Relaxed structures: Fm-3m Xe(110) on I-42d AgGaTe2(110)

2 cells of Xe(110) on 1 of AgGaTe2(110), with [1-12] along [1-11]; the film is strained by +3.2% and −1.4% in the plane and +0.7% along its normal. The learned potential PET-MAD placed the film on the substrate, for up to three pairs of terminations. DFT then relaxed up to 6 Å on each side of the interface, with the rest of the substrate held and the rest of the film rigid, and the same atoms of each slab alone.

The interface (Ag10Ga10Te20Xe18), relaxed in r2SCAN+rVV10:
58
Lattice="7.5084 0 0 -2.1894 7.1821 0 0 0 56" pbc="T T F"
Te -1.161 6.201 7.454
Te 3.776 2.854 8.065
Ga 6.065 3.987 8.602
Ag 3.167 0.155 8.678
Ag -1.96 6.928 10.009
Te 0.125 2.63 10.176
Ga 2.579 3.597 10.268
Te 2.801 6.217 10.376
Te 3.825 2.63 12.4
Ga 3.754 0 12.479
Ag -1.095 3.591 12.479
Te -0.93 6.348 12.558
Te 2.824 6.348 14.634
Ga 0 0 14.713
Ag 2.659 3.591 14.713
Te 0.07 2.63 14.792
Ag 3.754 0 16.947
Ga -1.095 3.591 16.947
Te -1.024 6.221 16.868
Te 3.919 2.757 17.027
Te 0.165 2.757 19.103
Ag 0 0 19.182
Ga 2.659 3.591 19.182
Te 2.73 6.221 19.261
Te 3.825 2.63 21.337
Ga 3.754 0 21.416
Ag -1.095 3.591 21.416
Te -0.93 6.348 21.495
Ga 0.022 0.01 23.647
Te 2.834 6.357 23.595
Ag 2.645 3.58 23.658
Te 0.031 2.642 23.751
Te -0.961 6.217 25.765
Ga 6.324 3.592 25.895
Te 3.87 2.617 25.961
Ag 1.814 6.913 26.156
Ag 6.971 0.167 27.504
Ga 2.321 3.987 27.517
Te 0.03 2.853 28.088
Te 2.634 6.189 28.674
Xe 3.945 2.502 30.742
Xe -1.057 6.264 30.815
Xe 0.137 2.639 32.949
Xe 2.763 6.153 33.026
Xe 3.889 2.588 35.2
Xe -0.98 6.203 35.213
Xe 0.129 2.601 37.394
Xe 2.788 6.192 37.394
Xe 3.883 2.601 39.573
Xe -0.966 6.192 39.573
Xe 0.129 2.601 41.753
Xe 2.788 6.192 41.753
Xe 3.887 2.605 43.99
Xe -0.962 6.196 43.99
Xe 0.138 2.624 46.206
Xe 2.797 6.215 46.206
Xe 3.893 2.636 48.45
Xe -0.956 6.227 48.45

The strained slab of Fm-3m Xe(110) alone (Xe18), relaxed in r2SCAN+rVV10:
18
Lattice="7.5084 0 0 -2.1894 7.1821 0 0 0 32" pbc="T T F"
Xe 3.892 2.613 7.115
Xe -0.967 6.202 7.111
Xe 0.132 2.609 9.377
Xe 2.784 6.2 9.379
Xe 3.887 2.609 11.589
Xe -0.966 6.199 11.589
Xe 0.131 2.601 13.834
Xe 2.791 6.192 13.834
Xe 3.885 2.601 16.013
Xe -0.964 6.192 16.013
Xe 0.131 2.601 18.192
Xe 2.791 6.192 18.192
Xe 3.889 2.605 20.429
Xe -0.96 6.196 20.429
Xe 0.14 2.624 22.646
Xe 2.8 6.215 22.646
Xe 3.896 2.636 24.889
Xe -0.953 6.227 24.889
